Relaxed crystal structures

ScPd2In (Fm-3m), relaxed in PBEsol:
{"group": "Fm-3m", "cell": {"a": 6.483}, "sites": [["Pd", "8c", 0.25, 0.25, 0.25], ["Sc", "4a", 0, 0, 0], ["In", "4b", 0.5, 0.5, 0.5]]}

CaPd2Sn (Fm-3m), relaxed in PBEsol:
{"group": "Fm-3m", "cell": {"a": 6.662}, "sites": [["Pd", "8c", 0.25, 0.25, 0.25], ["Ca", "4a", 0, 0, 0], ["Sn", "4b", 0.5, 0.5, 0.5]]}

YPd2Al (Fm-3m), relaxed in PBEsol:
{"group": "Fm-3m", "cell": {"a": 6.539}, "sites": [["Pd", "8c", 0.25, 0.25, 0.25], ["Y", "4a", 0, 0, 0], ["Al", "4b", 0.5, 0.5, 0.5]]}

Pd2GaAl (Fm-3m), relaxed in r2SCAN:
{"group": "Fm-3m", "cell": {"a": 6.118}, "sites": [["Pd", "8c", 0.25, 0.25, 0.25], ["Al", "4a", 0, 0, 0], ["Ga", "4b", 0.5, 0.5, 0.5]]}
